Relaxed point defects in Sr3P2O8 (R-3m)

Each is one defect in a periodic cell, named by the atoms that it adds and removes. Nearby atoms may have rearranged, and its site needn't be the most stable one. Unless it was free, the lattice is the bulk crystal's, which may come from another functional.

One interstitial Au atom (AuO48P12Sr18, charge +3), loosely relaxed in r2SCAN:
79
Lattice="-2.6952 -7.7803 6.607 -8.0855 1.5561 6.607 -8.0855 -1.5561 -6.607" pbc="T T T"
O -9.573 -2.242 -4.381
Sr -8.08 -1.531 -2.444
O -9.525 -3.857 -2.008
O -10.816 -1.674 -1.974
O -5.301 -1.645 -1.893
O -6.635 -3.768 -1.726
P -10.795 -3.135 -1.488
P -5.294 -3.095 -1.382
O -10.732 -6.279 -0.056
O -13.514 -1.619 -0.07
O -8.078 -1.45 -0.067
Sr -10.712 -9.195 -0.003
Sr -8.222 -4.74 0.036
Sr -13.397 -4.627 -0.044
O -10.822 -3.193 0.039
Sr -10.829 -0.067 0.009
O -5.043 -3.142 0.121
O -2.267 -1.583 0.095
P -10.779 -6.245 1.476
P -13.486 -1.587 1.457
P -8.083 -1.537 1.454
P -2.712 -1.305 1.618
O -3.99 -0.568 1.831
O -8.066 -3.01 1.922
O -10.782 -7.687 2.022
O -14.874 -5.469 1.956
O -12.06 -5.525 1.952
O -9.54 -5.504 2.013
O -6.684 -5.537 1.98
O -13.467 -3.034 2.012
O -14.762 -0.886 2.002
O -12.242 -0.839 1.969
O -9.349 -0.842 2.015
O -6.832 -0.803 2
O -2.918 -2.831 2.063
Sr -8.108 -7.852 2.513
Sr -13.435 -7.678 2.527
Sr -5.479 -3.194 2.488
Sr -10.789 -3.119 2.468
Sr -15.799 -3.038 2.971
Sr -8.081 -4.75 4.033
Sr -13.444 -4.796 4.076
Sr -10.817 -0.009 4.064
Sr -5.373 0.031 4.09
Sr -2.766 -4.699 4.158
O -6.766 -2.313 4.419
O -10.833 -4.861 4.462
O -12.236 -2.33 4.539
O -3.953 -2.296 4.534
O -14.935 -6.988 4.601
O -12.069 -7.015 4.644
O -9.544 -7.01 4.561
O -4.153 -7.03 4.628
O -16.122 -4.78 4.643
O -9.326 -2.335 4.606
O -8.072 -0.14 4.629
O -6.673 -6.975 4.66
O -5.364 -4.822 4.681
P -8.014 -1.629 4.938
P -10.79 -6.279 5.075
P -16.179 -6.243 5.137
P -5.394 -6.285 5.183
Sr -11.298 -3.608 6.425
O -7.985 -4.665 6.457
O -7.794 -1.791 6.515
Sr -8.263 -7.615 6.6
O -10.729 -6.148 6.606
O -13.477 -4.768 6.572
O -16.21 -6.288 6.663
O -5.352 -6.349 6.713
Au -9.513 -1.757 7.417
P -8.036 -4.55 7.957
P -13.529 -4.751 8.114
O -9.26 -3.541 8.353
O -13.546 -6.195 8.628
O -8.365 -5.886 8.603
O -12.25 -4.039 8.643
Sr -10.853 -6.301 9.151
O -9.377 -5.343 11.182

One interstitial Au atom (AuO48P12Sr18, charge +1), loosely relaxed in r2SCAN:
79
Lattice="-2.6952 -7.7803 6.607 -8.0855 1.5561 6.607 -8.0855 -1.5561 -6.607" pbc="T T T"
O -9.454 -2.428 -4.615
Sr -8.054 -1.56 -2.488
O -9.571 -3.903 -2.015
O -6.675 -3.836 -1.961
O -10.781 -1.684 -1.961
O -5.389 -1.67 -1.899
P -10.795 -3.143 -1.453
P -5.417 -3.126 -1.387
O -7.997 -1.533 -0.104
Sr -10.941 -9.078 0.023
O -10.846 -6.295 -0.036
Sr -8.062 -4.677 -0.003
Au -14.814 -2.348 0.011
O -2.707 -1.494 -0.036
Sr -5.413 -0.028 0.03
O -10.736 -3.184 0.068
O -5.462 -3.138 0.138
O -13.082 -1.359 0.186
P -8.049 -1.565 1.42
P -10.774 -6.245 1.5
P -2.669 -1.552 1.485
P -13.246 -1.43 1.77
O -8.08 -3.025 1.921
O -9.302 -0.824 1.916
O -14.901 -5.455 1.972
O -12.023 -5.514 2.036
O -9.505 -5.518 1.966
O -6.646 -5.504 2
O -2.689 -3.015 1.981
O -6.792 -0.858 2
O -3.898 -0.799 2.043
O -10.775 -7.684 2.051
O -13.287 -2.911 2.174
O -14.532 -0.688 2.156
O -12.003 -0.724 2.256
Sr -10.738 -3.165 2.458
Sr -5.413 -3.133 2.523
Sr -13.457 -7.782 2.577
Sr -8.045 -7.723 2.552
Sr -16.24 -3.176 2.634
Sr -5.314 0.032 3.999
Sr -8.115 -4.752 4.089
Sr -2.706 -4.697 4.064
Sr -13.441 -4.65 4.137
Sr -10.815 0.024 4.183
O -9.55 -2.417 4.388
O -7.02 -2.451 4.479
O -8.269 -0.228 4.468
O -12.037 -6.988 4.647
O -9.517 -6.972 4.634
O -4.143 -6.964 4.596
O -16.223 -4.808 4.617
O -10.795 -4.809 4.62
O -5.391 -4.796 4.581
O -14.919 -6.965 4.657
O -6.659 -6.962 4.674
O -12.252 -2.315 4.726
O -4.013 -2.272 4.663
P -8.305 -1.71 4.869
P -5.39 -6.233 5.136
P -10.779 -6.252 5.161
P -16.185 -6.248 5.18
O -8.042 -4.719 6.54
O -8.461 -1.784 6.453
Sr -13.428 -7.758 6.631
O -13.464 -4.665 6.553
Sr -5.242 -3.415 6.611
Sr -10.821 -3.18 6.609
O -16.189 -6.191 6.705
O -10.767 -6.23 6.689
O -5.31 -6.179 6.672
P -13.467 -4.664 8.081
P -8.06 -4.674 8.066
O -13.455 -6.111 8.609
O -8.027 -6.116 8.623
O -9.33 -3.96 8.585
O -12.21 -3.932 8.607
Sr -10.808 -6.271 9.106
O -9.347 -5.471 11.285

One interstitial Au atom (AuO48P12Sr18, charge -1), loosely relaxed in r2SCAN:
79
Lattice="-2.6952 -7.7803 6.607 -8.0855 1.5561 6.607 -8.0855 -1.5561 -6.607" pbc="T T T"
O -9.527 -2.424 -4.632
Sr -7.991 -1.577 -2.559
O -9.564 -3.932 -2.107
O -6.671 -3.834 -1.973
O -10.688 -1.684 -1.965
O -5.404 -1.655 -1.853
P -10.729 -3.14 -1.475
P -5.425 -3.118 -1.377
O -7.912 -1.48 -0.146
O -10.839 -6.29 -0.027
Sr -8.112 -4.695 -0.016
O -10.544 -3.242 0.027
O -2.891 -1.4 -0.012
O -12.713 -1.173 0.024
Sr -10.914 -9.119 0.063
O -5.471 -3.178 0.148
Sr -5.369 0.014 0.055
Au -15.027 -2.391 0.32
P -8.006 -1.543 1.376
P -10.799 -6.236 1.509
P -2.763 -1.524 1.499
P -13.241 -1.394 1.496
O -8.017 -3.011 1.842
O -9.259 -0.795 1.849
O -14.965 -5.478 1.969
O -12.053 -5.501 2.024
O -9.531 -5.51 1.983
O -6.657 -5.478 1.995
O -2.788 -3.001 1.96
O -6.774 -0.84 2.011
O -10.817 -7.669 2.065
O -13.139 -2.876 2.08
O -3.958 -0.784 2.141
O -14.439 -0.502 2.051
O -12.023 -0.697 2.238
Sr -10.759 -3.09 2.357
Sr -13.504 -7.796 2.621
Sr -7.98 -7.742 2.554
Sr -16.434 -3.277 2.572
Sr -5.454 -3.077 2.555
Sr -8.165 -4.709 4.086
Sr -2.765 -4.709 4.114
Sr -13.44 -4.563 4.064
O -9.481 -2.396 4.112
Sr -10.843 -0.05 4.174
Sr -5.389 -0.004 4.296
O -12.026 -6.975 4.619
O -4.133 -6.933 4.636
O -16.268 -4.771 4.568
O -10.796 -4.799 4.617
O -5.396 -4.774 4.63
O -7.037 -2.453 4.598
O -8.309 -0.231 4.561
O -9.509 -6.953 4.652
O -14.88 -6.857 4.652
O -6.649 -6.948 4.667
O -12.249 -2.289 4.736
O -3.987 -2.243 4.712
P -8.38 -1.74 4.938
P -16.158 -6.183 5.187
P -10.783 -6.244 5.158
P -5.396 -6.221 5.171
O -8.903 -2.011 6.367
Sr -13.383 -7.661 6.65
O -8.073 -4.878 6.574
O -13.41 -4.63 6.575
Sr -10.951 -3.253 6.62
Sr -5.318 -3.302 6.641
O -10.805 -6.211 6.691
O -5.351 -6.188 6.705
O -16.117 -6.021 6.702
P -8.106 -4.74 8.092
P -13.464 -4.627 8.107
O -13.436 -6.069 8.64
O -9.398 -4.037 8.582
O -8.06 -6.149 8.721
O -12.235 -3.885 8.673
Sr -10.797 -6.327 9.152
O -9.312 -5.456 11.361

One interstitial Au atom (AuO48P12Sr18, charge -3), loosely relaxed in r2SCAN:
79
Lattice="-2.6952 -7.7803 6.607 -8.0855 1.5561 6.607 -8.0855 -1.5561 -6.607" pbc="T T T"
O -9.501 -2.524 -4.589
Sr -8.116 -1.486 -2.58
O -9.572 -3.899 -2.02
O -10.727 -1.671 -1.958
O -6.737 -3.815 -1.903
O -5.488 -1.644 -1.889
P -10.782 -3.129 -1.455
P -5.462 -3.1 -1.405
O -8.135 -1.586 -0.24
O -10.723 -6.173 -0.073
Sr -8.234 -4.771 0.021
Sr -13.52 -4.508 -0.007
O -2.737 -1.588 -0.022
O -10.727 -3.197 0.065
O -5.377 -3.155 0.117
O -12.854 -1.197 0.096
P -8.122 -1.605 1.287
P -10.816 -6.234 1.45
P -2.721 -1.631 1.503
P -13.309 -1.402 1.528
O -8.116 -3.06 1.78
O -9.379 -0.875 1.787
O -6.866 -0.877 1.802
O -10.842 -7.701 1.928
O -12.076 -5.49 1.932
O -13.414 -2.893 1.947
O -14.647 -0.719 1.912
O -6.767 -5.514 2.016
O -2.797 -3.078 2.018
O -3.937 -0.852 2.04
O -9.578 -5.531 2.061
O -14.808 -5.722 2.162
O -12.183 -0.73 2.337
Sr -13.613 -7.816 2.513
Sr -10.769 -3.095 2.496
Sr -5.474 -3.053 2.545
Sr -8.085 -7.731 2.603
Sr -16.112 -2.995 2.737
Sr -13.508 -4.722 4.045
Sr -2.726 -4.769 4.075
Sr -10.749 -0.062 4.146
Sr -8.17 -4.565 4.214
O -9.424 -2.24 4.215
O -6.946 -2.359 4.29
O -8.303 -0.037 4.305
Sr -5.42 0.083 4.289
O -12.099 -6.952 4.515
O -9.597 -6.977 4.646
O -6.639 -6.985 4.619
O -4.13 -6.907 4.6
O -16.214 -4.763 4.613
O -10.853 -4.78 4.635
O -12.337 -2.306 4.629
O -3.998 -2.233 4.652
O -14.891 -6.875 4.775
O -5.451 -4.769 4.763
O -17.401 -6.969 4.917
P -8.077 -1.453 5.012
P -10.863 -6.244 5.12
P -5.401 -6.253 5.182
P -16.155 -6.161 5.282
O -6.842 -0.728 6.014
Sr -13.431 -7.711 6.611
O -11.001 -6.273 6.635
O -8.117 -5.255 6.62
O -13.493 -4.591 6.576
Sr -11.182 -3.185 6.635
Sr -8.187 1.355 6.551
Sr -8.012 -7.688 6.687
O -5.354 -6.399 6.7
O -16.075 -5.946 6.792
Au -8.434 -2.647 6.893
P -13.571 -4.641 8.113
P -8.167 -4.639 8.138
O -13.526 -6.101 8.591
O -12.371 -3.872 8.686
O -8.081 -6.178 8.798
O -9.59 -4.319 8.874
Sr -10.784 -6.361 9.047

One interstitial Au atom (AuO48P12Sr18, charge -2, atomic moments summing to 0.7 μB), loosely relaxed in r2SCAN:
79
Lattice="-2.6952 -7.7803 6.607 -8.0855 1.5561 6.607 -8.0855 -1.5561 -6.607" pbc="T T T"
O -9.491 -2.515 -4.588
Sr -8.109 -1.477 -2.553
O -9.571 -3.894 -2.011
O -10.735 -1.668 -1.956
O -6.739 -3.805 -1.901
O -5.479 -1.641 -1.908
P -10.783 -3.126 -1.449
P -5.458 -3.096 -1.419
O -8.131 -1.589 -0.209
O -10.744 -6.18 -0.069
Sr -8.231 -4.758 0.019
Sr -13.499 -4.513 -0.008
O -2.687 -1.613 -0.032
O -10.736 -3.191 0.073
O -5.356 -3.139 0.105
O -12.9 -1.234 0.077
P -8.125 -1.601 1.318
P -10.828 -6.226 1.456
P -2.698 -1.639 1.495
P -13.324 -1.414 1.525
O -8.126 -3.055 1.824
O -9.387 -0.879 1.821
O -6.869 -0.875 1.832
O -10.851 -7.691 1.944
O -12.094 -5.488 1.942
O -13.44 -2.905 1.945
O -14.655 -0.72 1.912
O -6.756 -5.507 2.02
O -2.765 -3.085 2.021
O -3.924 -0.87 2.02
O -14.867 -5.727 2.087
O -9.589 -5.519 2.058
O -12.179 -0.747 2.309
Sr -13.568 -7.843 2.52
Sr -10.761 -3.078 2.517
Sr -5.454 -3.052 2.533
Sr -8.095 -7.736 2.585
Sr -16.097 -2.941 2.73
Sr -13.51 -4.714 4.049
Sr -2.712 -4.744 4.074
Sr -10.77 -0.038 4.141
Sr -8.151 -4.576 4.206
O -6.916 -2.334 4.302
O -9.395 -2.219 4.329
O -8.313 -0.028 4.293
Sr -5.431 0.063 4.295
O -12.094 -6.943 4.533
O -6.647 -6.975 4.623
O -4.134 -6.888 4.589
O -16.208 -4.755 4.584
O -10.847 -4.769 4.639
O -12.339 -2.308 4.607
O -9.589 -6.962 4.656
O -14.89 -6.874 4.746
O -3.998 -2.234 4.653
O -5.467 -4.759 4.763
O -17.404 -6.955 4.86
P -8.04 -1.43 4.988
P -10.857 -6.232 5.133
P -5.406 -6.244 5.182
P -16.156 -6.156 5.25
O -6.946 -0.707 6.049
Sr -13.448 -7.737 6.619
O -10.986 -6.256 6.648
O -8.108 -5.271 6.648
O -13.492 -4.582 6.576
Sr -11.213 -3.164 6.613
Sr -8.197 1.437 6.56
Sr -8.02 -7.754 6.672
O -5.353 -6.394 6.701
O -16.094 -5.957 6.763
Au -8.465 -2.652 6.881
P -13.568 -4.645 8.112
P -8.141 -4.808 8.163
O -13.532 -6.106 8.587
O -12.351 -3.893 8.683
O -8.064 -6.266 8.827
O -9.511 -4.315 8.794
Sr -10.83 -6.343 9.059

One interstitial Au atom (AuO48P12Sr18, atomic moments summing to 0.8 μB), loosely relaxed in r2SCAN:
79
Lattice="-2.6952 -7.7803 6.607 -8.0855 1.5561 6.607 -8.0855 -1.5561 -6.607" pbc="T T T"
O -9.752 -2.166 -4.58
Sr -8.136 -1.579 -2.537
O -6.61 -3.917 -2.087
O -9.473 -3.845 -2.026
O -10.75 -1.682 -1.884
O -5.438 -1.695 -1.946
P -5.418 -3.158 -1.461
P -10.714 -3.145 -1.401
O -10.78 -6.305 -0.055
O -8.167 -1.538 -0.12
Sr -10.692 -9.163 0.023
Sr -8.074 -4.626 -0.015
O -5.56 -3.248 0.05
O -13.254 -1.47 -0.019
Sr -10.828 -0.058 0.038
O -10.605 -3.198 0.123
O -3.321 -1.194 0.111
P -8.125 -1.564 1.408
P -10.757 -6.245 1.476
P -13.417 -1.572 1.491
P -2.98 -1.34 1.631
O -8.093 -3.023 1.91
O -14.751 -0.912 1.933
O -6.882 -0.809 1.901
O -10.732 -7.687 2.034
O -6.662 -5.554 1.957
O -14.928 -5.508 1.971
O -12.02 -5.528 1.998
O -9.5 -5.505 1.972
O -13.396 -3.041 1.965
O -9.382 -0.865 1.992
O -3 -2.817 2.115
O -12.231 -0.818 2.133
O -4.153 -0.602 2.283
Sr -5.429 -3.166 2.42
Sr -8.099 -7.814 2.534
Sr -16.026 -3.181 2.542
Sr -10.726 -3.127 2.536
Sr -13.538 -7.717 2.55
Sr -13.457 -4.702 4.101
Sr -8.041 -4.746 4.063
Sr -2.705 -4.611 4.068
Sr -10.871 0.005 4.168
Sr -5.344 0.005 4.197
O -6.591 -2.398 4.294
O -9.074 -2.481 4.542
O -12.065 -7.004 4.641
O -9.542 -6.993 4.61
O -16.142 -4.757 4.642
O -10.818 -4.835 4.553
O -5.316 -4.841 4.551
O -7.857 -0.224 4.553
O -4.168 -7.088 4.709
O -14.917 -6.943 4.65
O -6.67 -6.949 4.65
O -12.181 -2.282 4.697
O -3.892 -2.327 4.748
P -7.788 -1.72 4.959
P -10.8 -6.274 5.126
P -5.389 -6.252 5.169
P -16.175 -6.208 5.16
O -8.141 -4.738 6.538
O -7.396 -1.862 6.469
Sr -8.169 -7.681 6.649
O -13.408 -4.751 6.563
Sr -10.958 -3.496 6.605
Sr -5.315 -3.258 6.582
O -16.209 -6.234 6.69
O -10.779 -6.197 6.658
O -5.408 -6.109 6.69
Au -9.479 -1.014 6.721
P -13.487 -4.747 8.096
P -8.133 -4.642 8.064
O -13.523 -6.189 8.631
O -9.35 -3.818 8.56
O -8.206 -6.059 8.656
O -12.226 -4.045 8.654
Sr -10.779 -6.326 9.171
O -9.357 -5.349 11.223

One interstitial Au atom (AuO48P12Sr18, charge +2, atomic moments summing to 0.9 μB), loosely relaxed in r2SCAN:
79
Lattice="-2.6952 -7.7803 6.607 -8.0855 1.5561 6.607 -8.0855 -1.5561 -6.607" pbc="T T T"
O -9.604 -2.229 -4.492
Sr -8.109 -1.546 -2.484
O -9.51 -3.862 -2.029
O -10.792 -1.683 -1.975
O -5.319 -1.661 -1.911
O -6.626 -3.8 -1.791
P -10.772 -3.142 -1.48
P -5.306 -3.11 -1.395
O -10.735 -6.264 -0.058
O -13.416 -1.592 -0.065
O -8.1 -1.505 -0.087
Sr -10.763 -9.209 0.006
Sr -8.213 -4.7 0.04
O -10.747 -3.184 0.049
O -2.578 -1.392 0.001
Sr -10.841 -0.085 0.016
O -5.136 -3.161 0.116
P -8.093 -1.546 1.438
P -10.778 -6.239 1.474
P -13.463 -1.588 1.459
P -2.782 -1.297 1.543
O -8.074 -3.01 1.932
O -4.039 -0.568 1.943
O -10.774 -7.684 2.014
O -14.924 -5.461 1.981
O -12.061 -5.527 1.958
O -9.542 -5.496 2.015
O -6.698 -5.549 1.968
O -13.443 -3.04 2.004
O -2.924 -2.812 2.001
O -14.758 -0.903 1.976
O -12.237 -0.839 2.017
O -9.359 -0.847 1.996
O -6.848 -0.797 1.961
Sr -8.108 -7.844 2.527
Sr -13.473 -7.69 2.524
Sr -5.449 -3.181 2.479
Sr -10.777 -3.122 2.484
Sr -15.799 -3.109 2.928
Sr -13.426 -4.8 4.103
Sr -8.081 -4.733 4.051
Sr -2.737 -4.684 4.126
Sr -10.8 -0.004 4.089
Sr -5.359 0.028 4.093
O -6.734 -2.292 4.359
O -10.825 -4.864 4.497
O -14.925 -6.978 4.626
O -12.067 -7.02 4.647
O -9.542 -7.018 4.581
O -4.149 -6.989 4.635
O -5.385 -4.793 4.625
O -12.214 -2.332 4.569
O -9.274 -2.341 4.618
O -3.937 -2.311 4.586
O -8.061 -0.128 4.614
O -6.667 -6.956 4.656
O -16.127 -4.782 4.68
P -7.962 -1.618 4.941
P -10.79 -6.29 5.095
P -16.176 -6.248 5.168
P -5.396 -6.241 5.168
O -8.042 -4.681 6.5
Sr -11.236 -3.586 6.48
O -7.67 -1.756 6.487
Sr -8.208 -7.65 6.602
O -10.743 -6.175 6.626
O -13.456 -4.761 6.572
Sr -5.347 -3.114 6.57
O -16.199 -6.296 6.692
O -5.366 -6.222 6.698
Au -9.432 -1.689 7.363
P -8.089 -4.595 8.015
P -13.531 -4.751 8.112
O -9.344 -3.723 8.456
O -13.545 -6.196 8.627
O -8.261 -5.989 8.624
O -12.267 -4.032 8.655
Sr -10.818 -6.289 9.145
O -9.367 -5.356 11.211
